Relaxed surfaces of Bi2Zr5O13 (P21/c)

Miller indices refer to the conventional cell with roughly a = 5.2 Å, b = 5.2 Å, c = 39.4 Å, beta = 98.7°. A slab's termination, or an adsorbate's site, needn't be the most stable one. Unless it was free, the lattice is the bulk crystal's, which may come from another functional.

A (100) slab (24 Bi, 156 O and 60 Zr atoms), relaxed in r2SCAN:
240
Lattice="5.2172 0 0 0 39.3573 0 0 0 30.0333" pbc="T T F"
O 1.852 16.27 7.408
O 0.756 35.949 7.408
O 1.254 10.645 7.735
O 1.45 13.44 7.667
O 1.355 30.324 7.735
O 1.159 33.119 7.667
O 1.947 2.342 7.839
O 1.083 5.107 7.822
O 1.651 7.873 7.783
O 0.661 22.021 7.839
O 1.526 24.785 7.822
O 0.958 27.552 7.783
Bi 0.128 1.419 8.062
Bi 2.481 21.098 8.062
Bi 0.475 17.412 8.384
Bi 2.134 37.091 8.384
Zr 2.416 14.815 8.717
Zr 0.192 34.494 8.717
Zr 0.463 6.739 8.849
Zr 2.344 9.436 8.835
Zr 0.473 12.137 8.795
Zr 2.146 26.418 8.849
Zr 0.265 29.114 8.835
Zr 2.135 31.816 8.795
Zr 2.367 4.063 8.877
Zr 0.242 23.741 8.877
O 4.222 15.859 9.171
O 1.745 19.427 9.162
O 3.604 35.538 9.171
O 0.863 39.106 9.162
O 4.236 2.666 9.512
O 3.986 13.345 9.51
O 3.59 22.345 9.512
O 3.84 33.024 9.51
O 4.052 8.012 9.607
O 3.995 10.697 9.567
O 3.774 27.691 9.607
O 3.831 30.375 9.567
O 3.947 5.325 9.656
O 3.879 25.004 9.656
O 1.418 16.315 10.016
O 1.19 35.994 10.016
O 1.433 10.917 10.249
O 1.373 13.604 10.201
O 1.176 30.596 10.249
O 1.235 33.283 10.201
O 1.413 5.616 10.295
O 1.374 8.251 10.277
O 1.196 25.295 10.295
O 1.235 27.93 10.277
O 1.474 3.062 10.373
O 1.135 22.74 10.373
Zr 5.037 14.889 10.886
Zr 2.788 34.568 10.886
Bi 2.775 1.365 11.021
Zr 2.964 12.185 11.043
Bi 2.899 18.009 10.954
Bi 5.051 21.044 11.021
Zr 4.862 31.864 11.043
Bi 4.927 37.687 10.954
Zr 5.072 4.087 11.108
Zr 2.968 6.804 11.088
Zr 5.054 9.496 11.057
Zr 2.754 23.766 11.108
Zr 4.858 26.483 11.088
Zr 2.772 29.175 11.057
O 4.255 16.582 11.884
O 3.571 36.26 11.884
O 3.673 13.907 12.045
O 4.153 33.585 12.045
O 3.66 2.996 12.145
O 3.65 8.526 12.144
O 4.368 11.213 12.117
O 4.166 22.674 12.145
O 4.176 28.205 12.144
O 3.458 30.891 12.117
O 4.204 0.093 12.214
O 4.342 5.795 12.185
O 3.622 19.772 12.214
O 3.484 25.474 12.185
O 1.101 15.106 12.645
O 1.601 18.091 12.573
O 1.507 34.785 12.645
O 1.007 37.769 12.573
O 1.754 12.298 12.747
O 0.855 31.977 12.747
O 1.777 6.884 12.817
O 1.025 9.575 12.787
O 0.832 26.563 12.817
O 1.584 29.254 12.787
O 1.627 1.509 12.874
O 1.019 4.195 12.857
O 0.981 21.187 12.874
O 1.589 23.874 12.857
Bi 0.222 16.739 13.654
Bi 2.386 36.417 13.654
Zr 2.481 14.002 13.822
Zr 0.128 33.681 13.822
Bi 0.23 0.362 13.87
Zr 0.332 5.927 13.895
Zr 2.465 8.616 13.878
Zr 0.33 11.3 13.853
Bi 2.379 20.041 13.87
Zr 2.277 25.605 13.895
Zr 0.143 28.294 13.878
Zr 2.278 30.979 13.853
Zr 2.473 3.235 13.957
Zr 0.136 22.913 13.957
O 4.036 15.126 14.612
O 3.789 34.804 14.612
O 3.979 9.878 14.748
O 4.021 12.538 14.715
O 3.847 29.557 14.748
O 3.805 32.217 14.715
O 4.071 1.904 14.776
O 3.956 4.525 14.816
O 4.041 7.202 14.779
O 3.755 21.583 14.776
O 3.869 24.204 14.816
O 3.785 26.881 14.779
O 1.348 12.765 15.218
O 1.261 32.444 15.218
O 1.412 4.752 15.318
O 1.37 7.412 15.285
O 1.432 10.088 15.254
O 1.462 15.386 15.258
O 1.197 24.431 15.318
O 1.239 27.091 15.285
O 1.176 29.767 15.254
O 1.146 35.065 15.258
O 1.428 2.165 15.421
O 1.181 21.843 15.421
Zr 2.941 11.364 16.139
Zr 5.081 14.056 16.077
Zr 4.885 31.042 16.139
Zr 2.744 33.734 16.077
Zr 5.089 3.288 16.212
Zr 2.939 5.99 16.18
Zr 5.074 8.675 16.155
Bi 2.838 16.928 16.163
Zr 2.737 22.967 16.212
Zr 4.887 25.669 16.18
Zr 2.752 28.353 16.155
Bi 4.987 36.607 16.163
Bi 2.831 0.552 16.38
Bi 4.995 20.23 16.38
O 3.633 7.715 17.246
O 4.385 10.406 17.216
O 3.628 13.095 17.176
O 4.236 15.782 17.159
O 4.192 27.394 17.246
O 3.44 30.085 17.216
O 4.198 32.774 17.176
O 3.59 35.46 17.159
O 4.362 4.992 17.286
O 3.463 24.671 17.286
O 3.71 2.184 17.388
O 4.116 21.863 17.388
O 3.616 18.878 17.46
O 4.21 38.557 17.46
O 1.733 11.495 17.849
O 1.595 17.197 17.819
O 0.875 31.174 17.849
O 1.014 36.876 17.819
O 1.759 6.078 17.917
O 1.041 8.764 17.889
O 1.051 14.295 17.888
O 0.849 25.756 17.917
O 1.567 28.443 17.889
O 1.557 33.973 17.888
O 1.064 3.384 17.988
O 1.544 23.062 17.988
O 1.646 0.709 18.149
O 0.963 20.387 18.149
Zr 0.359 10.486 18.945
Zr 2.463 13.203 18.926
Zr 2.25 30.165 18.945
Zr 0.145 32.882 18.926
Zr 0.356 5.105 18.99
Zr 2.445 7.794 18.977
Bi 0.166 15.925 19.012
Zr 2.253 24.784 18.99
Zr 0.163 27.473 18.977
Bi 2.442 35.604 19.012
Zr 2.429 2.401 19.148
Bi 2.318 18.961 19.079
Zr 0.18 22.08 19.148
Bi 0.291 38.639 19.079
O 4.022 11.674 19.738
O 4.082 14.229 19.66
O 3.804 31.353 19.738
O 3.743 33.907 19.66
O 3.982 3.686 19.832
O 4.041 6.373 19.784
O 3.982 9.039 19.756
O 3.844 23.365 19.832
O 3.785 26.052 19.784
O 3.843 28.718 19.756
O 4.027 0.975 20.018
O 3.799 20.654 20.018
O 1.444 9.278 20.426
O 1.338 11.966 20.377
O 1.165 28.957 20.426
O 1.271 31.644 20.377
O 1.378 3.945 20.523
O 1.387 6.594 20.466
O 1.627 14.624 20.522
O 1.231 23.624 20.523
O 1.222 26.273 20.466
O 0.981 34.303 20.522
O 1.613 1.431 20.862
O 3.472 17.542 20.872
O 0.995 21.11 20.862
O 4.354 37.221 20.872
Zr 3.082 5.153 21.238
Zr 4.953 7.855 21.199
Zr 3.071 10.551 21.185
Zr 4.975 13.228 21.157
Zr 4.744 24.832 21.238
Zr 2.873 27.533 21.199
Zr 4.755 30.23 21.185
Zr 2.85 32.906 21.157
Zr 5.025 2.475 21.316
Zr 2.801 22.154 21.316
Bi 4.742 19.557 21.649
Bi 3.083 39.236 21.649
Bi 2.736 15.871 21.971
Bi 5.09 35.55 21.971
O 3.691 12.184 22.212
O 4.556 14.948 22.195
O 4.135 31.862 22.212
O 3.27 34.627 22.195
O 3.862 6.645 22.299
O 4.259 9.417 22.25
O 3.963 26.324 22.299
O 3.567 29.096 22.25
O 4.058 3.85 22.366
O 3.767 23.529 22.366
O 4.461 1.02 22.625
O 3.365 20.699 22.625

A (100) slab (32 Bi, 208 O and 80 Zr atoms), relaxed in r2SCAN:
320
Lattice="5.2172 0 0 0 39.3573 0 0 0 35.1907" pbc="T T F"
O 1.668 16.135 7.31
O 0.941 35.813 7.31
O 1.299 13.355 7.632
O 1.31 33.034 7.632
O 1.114 10.59 7.738
O 1.495 30.268 7.738
O 1.836 2.409 7.841
O 0.919 5.122 7.844
O 1.543 7.847 7.807
O 0.772 22.087 7.841
O 1.689 24.8 7.844
O 1.066 27.526 7.807
Bi 0.013 1.517 8.173
Bi 2.596 21.195 8.173
Bi 0.321 17.218 8.359
Bi 2.288 36.897 8.359
Zr 2.285 14.702 8.661
Zr 0.323 34.381 8.661
Zr 0.326 12.063 8.794
Zr 2.283 31.741 8.794
Zr 2.244 4.102 8.899
Zr 0.318 6.737 8.873
Zr 2.223 9.4 8.853
Zr 0.364 23.781 8.899
Zr 2.29 26.415 8.873
Zr 0.385 29.079 8.853
O 4.131 15.764 9.003
O 3.695 35.442 9.003
O 4.099 2.829 9.478
O 3.848 13.316 9.497
O 3.727 22.508 9.478
O 3.978 32.994 9.497
O 0.753 0.201 9.623
O 3.921 8.042 9.638
O 3.868 10.694 9.579
O 1.856 19.88 9.623
O 3.904 27.721 9.638
O 3.958 30.372 9.579
O 3.804 5.398 9.693
O 4.022 25.077 9.693
O 1.325 16.189 9.942
O 1.283 35.868 9.942
O 1.241 13.53 10.171
O 1.367 33.209 10.171
O 1.274 5.623 10.321
O 1.242 8.239 10.301
O 1.305 10.878 10.255
O 1.335 25.302 10.321
O 1.366 27.918 10.301
O 1.303 30.556 10.255
O 1.354 3.074 10.39
O 1.255 22.753 10.39
Zr 4.928 14.839 10.853
Bi 2.835 18.104 10.943
Zr 2.898 34.518 10.853
Bi 4.991 37.783 10.943
Bi 2.608 1.361 10.985
Zr 2.83 12.159 11.044
Bi 0 21.039 10.985
Zr 4.996 31.838 11.044
Zr 4.934 4.113 11.125
Zr 2.828 6.817 11.118
Zr 4.928 9.486 11.081
Zr 2.892 23.791 11.125
Zr 4.998 26.496 11.118
Zr 2.898 29.165 11.081
O 4.239 16.598 11.737
O 3.587 36.277 11.737
O 3.539 13.905 12.014
O 4.287 33.583 12.014
O 4.249 11.214 12.125
O 3.577 30.893 12.125
O 3.548 3.011 12.166
O 4.206 5.809 12.219
O 3.514 8.536 12.176
O 4.278 22.69 12.166
O 3.62 25.487 12.219
O 4.312 28.215 12.176
O 3.782 19.613 12.251
O 4.044 39.291 12.251
O 0.973 15.067 12.604
O 1.591 18.078 12.597
O 1.636 34.746 12.604
O 1.017 37.757 12.597
O 1.631 12.275 12.746
O 0.977 31.954 12.746
O 1.477 1.511 12.825
O 0.889 9.565 12.816
O 1.132 21.189 12.825
O 1.719 29.243 12.816
O 0.893 4.213 12.872
O 1.644 6.889 12.852
O 1.715 23.891 12.872
O 0.964 26.568 12.852
Bi 0.108 16.74 13.571
Bi 2.501 36.418 13.571
Zr 2.356 13.993 13.801
Zr 0.253 33.671 13.801
Bi 0.12 0.342 13.865
Zr 2.348 3.249 13.932
Zr 0.194 5.937 13.924
Zr 2.339 8.617 13.915
Zr 0.199 11.289 13.868
Bi 2.489 20.02 13.865
Zr 0.261 22.928 13.932
Zr 2.415 25.616 13.924
Zr 0.269 28.296 13.915
Zr 2.409 30.968 13.868
O 3.905 15.136 14.54
O 3.921 34.815 14.54
O 3.888 12.548 14.727
O 3.938 32.227 14.727
O 3.925 1.868 14.765
O 3.816 4.522 14.836
O 3.904 7.209 14.815
O 3.85 9.892 14.78
O 3.901 21.547 14.765
O 4.01 24.201 14.836
O 3.922 26.888 14.815
O 3.976 29.571 14.78
O 1.218 12.756 15.209
O 1.339 15.362 15.212
O 1.39 32.435 15.209
O 1.27 35.041 15.212
O 1.268 4.762 15.34
O 1.234 7.421 15.315
O 1.303 10.094 15.28
O 1.34 24.44 15.34
O 1.374 27.1 15.315
O 1.305 29.773 15.28
O 1.279 2.172 15.383
O 1.33 21.851 15.383
Zr 4.952 14.059 16.02
Zr 2.874 33.738 16.02
Zr 4.96 3.295 16.226
Zr 2.788 5.989 16.213
Zr 4.948 8.682 16.19
Zr 2.793 11.384 16.169
Bi 2.674 16.922 16.167
Zr 2.866 22.974 16.226
Zr 5.038 25.667 16.213
Zr 2.877 28.361 16.19
Zr 5.033 31.063 16.169
Bi 5.152 36.601 16.167
Bi 2.704 0.578 16.287
Bi 5.122 20.256 16.287
O 4.27 15.888 16.992
O 3.556 35.566 16.992
O 3.438 19.108 17.147
O 4.388 38.786 17.147
O 3.492 13.151 17.199
O 4.333 32.83 17.199
O 3.508 2.229 17.343
O 4.209 4.992 17.322
O 3.513 7.716 17.287
O 4.229 10.422 17.256
O 4.318 21.908 17.343
O 3.617 24.671 17.322
O 4.313 27.395 17.287
O 3.597 30.101 17.256
O 0.899 14.265 17.847
O 1.71 33.944 17.847
O 1.62 6.072 17.935
O 0.904 8.778 17.904
O 1.6 11.502 17.869
O 0.988 25.751 17.935
O 1.705 28.457 17.904
O 1.008 31.181 17.869
O 0.884 3.343 17.992
O 1.779 17.065 18.044
O 1.725 23.022 17.992
O 0.829 36.744 18.044
O 1.662 0.607 18.199
O 0.947 20.285 18.199
Bi 0.096 15.917 18.903
Bi 2.513 35.595 18.903
Zr 0.184 5.11 19.022
Zr 2.34 7.812 19
Zr 0.179 10.506 18.978
Zr 2.351 13.199 18.965
Bi 2.543 19.251 19.023
Zr 2.424 24.789 19.022
Zr 0.269 27.491 19
Zr 2.429 30.184 18.978
Zr 0.257 32.878 18.965
Bi 0.065 38.93 19.023
Zr 2.343 2.435 19.171
Zr 0.266 22.114 19.171
O 3.887 14.322 19.807
O 3.938 34.001 19.807
O 3.912 6.4 19.911
O 3.843 9.073 19.875
O 3.877 11.733 19.85
O 3.914 26.079 19.911
O 3.983 28.752 19.875
O 3.949 31.411 19.85
O 3.947 1.132 19.979
O 3.827 3.738 19.982
O 3.878 20.811 19.979
O 3.999 23.417 19.982
O 1.241 6.603 20.411
O 1.295 9.285 20.375
O 1.207 11.972 20.355
O 1.316 14.626 20.426
O 1.367 26.281 20.411
O 1.314 28.964 20.375
O 1.401 31.651 20.355
O 1.293 34.305 20.426
O 1.28 3.946 20.464
O 1.329 23.625 20.464
O 1.297 1.358 20.651
O 1.312 21.037 20.651
Zr 2.808 5.205 21.322
Zr 4.948 7.877 21.276
Zr 2.802 10.557 21.266
Zr 4.957 13.245 21.259
Bi 2.728 16.153 21.326
Zr 5.018 24.884 21.322
Zr 2.878 27.556 21.276
Zr 5.023 30.236 21.266
Zr 2.869 32.924 21.259
Bi 5.098 35.831 21.326
Zr 4.964 2.502 21.39
Zr 2.862 22.18 21.39
Bi 5.109 19.433 21.619
Bi 2.717 39.112 21.619
O 4.253 9.605 22.338
O 3.502 12.282 22.318
O 3.573 29.284 22.338
O 4.324 31.96 22.318
O 4.24 4.219 22.445
O 3.498 6.93 22.374
O 4.086 14.984 22.366
O 3.586 23.898 22.445
O 4.328 26.608 22.374
O 3.74 34.662 22.366
O 3.582 1.427 22.587
O 3.626 18.095 22.594
O 4.244 21.106 22.587
O 4.2 37.773 22.594
O 1.435 16.56 22.94
O 1.173 36.239 22.94
O 0.905 7.958 23.015
O 1.597 10.686 22.972
O 0.939 13.483 23.025
O 1.703 27.637 23.015
O 1.011 30.364 22.972
O 1.669 33.162 23.025
O 1.64 5.28 23.066
O 0.969 24.959 23.066
O 0.93 2.59 23.176
O 1.678 22.268 23.176
O 0.978 19.575 23.454
O 1.63 39.254 23.454
Zr 0.221 4.335 24.147
Zr 2.319 7.008 24.109
Zr 0.219 9.677 24.073
Zr 2.325 12.382 24.065
Zr 2.387 24.014 24.147
Zr 0.29 26.687 24.109
Zr 2.389 29.356 24.073
Zr 0.284 32.061 24.065
Bi 0 15.134 24.205
Bi 2.382 18.069 24.248
Bi 2.609 34.812 24.205
Bi 0.227 37.748 24.248
Zr 2.319 1.655 24.337
Zr 0.289 21.334 24.337
O 3.962 13.42 24.8
O 3.863 33.099 24.8
O 3.914 5.617 24.935
O 3.851 8.255 24.89
O 3.882 10.871 24.87
O 3.912 25.295 24.935
O 3.975 27.934 24.89
O 3.944 30.55 24.87
O 3.85 2.964 25.02
O 3.976 22.643 25.02
O 3.934 0.305 25.248
O 3.892 19.984 25.248
O 1.195 11.096 25.497
O 1.413 30.775 25.497
O 1.259 5.801 25.612
O 1.313 8.452 25.553
O 3.362 16.293 25.568
O 1.35 25.479 25.612
O 1.296 28.131 25.553
O 4.464 35.972 25.568
O 1.24 3.179 25.694
O 1.491 13.665 25.713
O 1.369 22.857 25.694
O 1.118 33.344 25.713
O 1.522 0.731 26.188
O 1.087 20.409 26.188
Zr 4.832 7.094 26.338
Zr 2.927 9.758 26.318
Zr 4.853 12.392 26.291
Zr 2.994 26.773 26.338
Zr 4.899 29.436 26.318
Zr 2.973 32.071 26.291
Zr 2.935 4.432 26.396
Zr 4.891 24.11 26.396
Zr 4.894 1.792 26.53
Zr 2.932 21.471 26.53
Bi 4.897 18.955 26.832
Bi 2.929 38.634 26.832
Bi 2.621 14.978 27.017
Bi 5.204 34.656 27.017
O 3.528 11.373 27.346
O 4.445 14.086 27.35
O 4.298 31.051 27.346
O 3.381 33.764 27.35
O 4.151 8.647 27.384
O 3.675 28.326 27.384
O 3.722 5.905 27.453
O 4.104 25.583 27.453
O 3.908 3.139 27.558
O 3.918 22.818 27.558
O 4.276 0.36 27.881
O 3.549 20.038 27.881

A (112) slab (24 Bi, 156 O and 60 Zr atoms), relaxed in r2SCAN with the first 98 atoms held:
240
Lattice="7.3791 0 0 -3.1316 40.5964 0 0 0 26.7501" pbc="T T F"
O -0.804 16.849 11.141
Zr 2.506 13.316 11.25
O 2.378 29.431 11.233
O 4.003 11.811 11.412
Zr 5.922 12.861 11.414
O -1 20.114 11.39
O 5.174 3.297 11.495
O -0.356 35.597 11.495
O 0.77 2.576 11.552
O 2.759 32.017 11.72
O -0.216 32.739 11.663
O -2.222 40.314 11.72
O 1.554 15.2 11.825
Zr 2.011 22.453 11.801
O 3.93 23.503 11.803
Zr 3.644 4.858 12.027
O 5.554 5.883 11.982
O 4.343 14.35 12.015
Zr 5.427 21.998 11.965
Zr -0.275 4.383 12.118
O 1.358 18.465 12.074
O 2.908 34.61 12.14
Bi -2.422 35.753 12.144
O -0.18 25.45 12.247
O 4.204 26.12 12.188
Bi 1.44 36.365 12.18
O -0.021 22.652 12.295
O 1.458 7.855 12.441
O 5.841 8.499 12.384
O 1.617 5.086 12.468
O 0.34 38.607 12.599
O 2.968 0.951 12.674
Zr 2.667 27.695 12.71
O 4.568 28.714 12.665
O 6.191 11.081 12.839
Bi -0.564 18.707 12.844
Bi 3.266 19.328 12.85
Zr -1.263 27.226 12.82
Zr 4.289 10.091 12.912
Zr 4.875 1.783 13.045
Zr 0.375 9.614 13.009
O 0.504 30.73 13.147
O 4.872 31.309 13.075
Zr 0.898 1.332 13.196
O -0.795 13.609 13.229
O 0.639 27.939 13.157
O 6.399 0.409 13.326
O 2.267 10.376 13.336
O 2.114 13.217 13.38
O 2.128 21.041 13.37
O 1.976 23.882 13.414
O -2.157 33.849 13.424
O 5.038 20.649 13.522
O 3.739 3.527 13.603
O 3.603 6.319 13.593
Zr 3.345 32.926 13.554
O 6.75 2.949 13.675
Zr 3.867 24.644 13.741
Zr -0.633 32.475 13.705
Zr -0.046 24.167 13.838
Zr 5.506 7.032 13.93
Bi 0.977 14.93 13.9
Bi 4.807 15.551 13.906
O 5.43 23.176 13.912
Zr 1.576 6.563 14.04
O -0.325 5.544 14.085
O 1.275 33.307 14.076
O 0.771 36.247 14.151
O 2.785 26.403 14.309
O 2.625 29.172 14.282
O -1.598 25.758 14.366
O 4.422 8.807 14.504
O 4.263 11.606 14.455
O 0.038 8.138 14.562
Zr 4.517 29.875 14.632
Bi -0.329 38.489 14.57
Bi 3.533 39.101 14.606
O -1.797 40.244 14.61
O 2.884 15.792 14.676
O -0.1 19.908 14.735
Zr 0.599 29.4 14.724
Zr 6.195 12.259 14.785
O -1.312 28.375 14.768
O 0.313 10.755 14.947
Zr 2.232 11.805 14.949
O 2.689 19.058 14.925
O 1.484 2.24 15.03
O 3.333 34.54 15.03
O 4.459 1.519 15.087
O 3.473 31.682 15.198
Zr 5.7 21.396 15.336
O 0.239 22.446 15.338
O -0.932 30.961 15.255
O 1.467 39.257 15.255
O 5.242 14.144 15.36
O 1.864 4.827 15.517
Zr 1.736 20.942 15.5
O 5.047 17.409 15.609
Bi 6.642 0.797 7.378
O 1.339 1.749 7.422
O -0.247 22.1 7.736
O 2.722 21.418 7.751
Bi 2.53 0.12 7.889
O 4.345 3.68 8.109
O 1.428 4.431 8.054
O 4.607 0.693 8.189
O 0.184 24.511 8.351
O 1.843 6.869 8.536
Zr 1.686 23.008 8.503
Zr -1.633 23.471 8.476
O 3.691 23.855 8.525
O 4.984 19.562 8.557
O -2.854 39.997 8.633
Zr 3.371 5.316 8.7
Zr 0.015 5.884 8.659
O 5.326 6.214 8.68
O 3.493 26.672 8.826
O 0.478 27.286 8.775
O 6.616 2.139 8.995
O 5.071 9.004 9.003
O 2.094 9.638 8.964
Bi -0.543 20.35 9.132
Bi 3.082 19.986 9.163
O 0.842 29.746 9.211
Zr 1.136 2.893 9.418
O 2.465 12.079 9.423
Zr 2.358 28.237 9.422
Zr -0.97 28.744 9.38
O 4.335 29.166 9.405
O 2.611 1.38 9.63
Zr 3.99 10.593 9.605
Zr 0.661 11.113 9.584
O 5.962 11.486 9.645
O 1.162 32.474 9.624
Zr 4.585 2.373 9.652
O 4.253 32.001 9.715
O 2.867 14.688 9.764
O 1.524 34.937 9.822
O 6.03 14.248 9.901
O -1.66 22.064 9.883
O 1.311 21.727 10.003
O -1.712 24.858 9.963
O -0.051 4.551 10.084
O -0.092 7.299 10.109
Zr 0.198 25.707 10.133
O 2.972 3.942 10.22
Bi 4.672 15.71 10.202
Zr 3.641 25.3 10.234
Zr -0.221 33.995 10.164
Zr 1.836 8.076 10.314
O 1.8 24.235 10.342
Zr 3.024 33.529 10.273
O -2.393 34.535 10.324
Zr 5.26 7.657 10.439
O 3.428 6.555 10.517
Bi 1.122 16.72 10.52
Bi 3.587 39.488 10.614
O -1.045 27.389 10.772
O -1.054 30.171 10.825
O 2.016 26.817 10.893
O 0.604 9.764 10.977
Zr 0.865 30.96 11.02
O 4.905 0.788 11.091
O 3.652 9.183 11.098
O 0.584 12.521 11.069
Zr 4.287 30.558 11.095
O 4.137 37.543 11.063
Bi -0.098 40.109 11.143
O 3.534 20.926 11.152
O 0.709 13.332 15.598
Bi 1.209 34.746 15.607
Zr 3.378 3.298 15.73
Zr -0.045 3.7 15.655
O 3.658 21.736 15.681
O 0.591 25.075 15.652
O -0.662 33.469 15.659
O 4.353 37.311 15.687
O 3.638 24.493 15.773
O 5.297 4.087 15.925
O 2.226 7.441 15.857
O 5.287 6.869 15.978
Bi -2.476 35.366 16.136
Bi 3.121 17.537 16.23
O 0.814 27.703 16.233
Zr -1.017 26.6 16.311
O 2.443 10.023 16.408
Zr 2.406 26.182 16.436
O 3.504 40.319 16.426
Zr 1.219 0.728 16.477
Zr 0.601 8.958 16.516
Bi -0.429 18.548 16.548
O 1.27 30.315 16.531
Zr 4.463 0.263 16.586
Zr 4.044 8.55 16.617
O 4.334 26.959 16.642
O 2.931 12.53 16.747
O 4.293 29.707 16.666
O 5.954 9.4 16.788
O 5.592 20.01 16.849
O 5.902 12.194 16.867
O -0.414 39.917 16.928
O -0.01 2.257 17.035
O 1.376 19.569 16.986
O 3.081 1.784 17.126
O -1.719 22.771 17.105
Zr 0.252 23.665 17.145
Zr -0.342 31.885 17.098
O 1.632 32.878 17.12
Zr 3.582 23.144 17.166
O -0.092 5.092 17.345
Zr 1.884 6.021 17.328
O 1.778 22.179 17.327
Zr 3.106 31.365 17.332
Zr 5.212 5.514 17.371
O 3.4 4.512 17.54
Bi 4.785 13.908 17.618
Bi 1.16 14.272 17.587
O -0.829 25.254 17.747
O 2.149 24.619 17.786
O -2.374 32.119 17.755
O 0.749 7.585 17.924
O 3.764 6.972 17.975
Zr 0.871 28.942 18.05
O -1.084 28.044 18.07
Zr 4.228 28.374 18.091
O 3.965 34.857 18.117
O 0.552 10.403 18.225
Zr 2.557 11.25 18.247
O -0.741 14.695 18.193
O 2.399 27.389 18.215
Zr 5.876 10.787 18.274
O 4.059 9.746 18.399
O -0.103 30.578 18.642
O -0.365 33.565 18.561
O 2.815 29.826 18.696
Bi 1.713 34.137 18.861
O 4.49 12.157 19.014
O 1.52 12.84 18.999
O 2.904 32.508 19.328
Bi -2.399 33.46 19.372
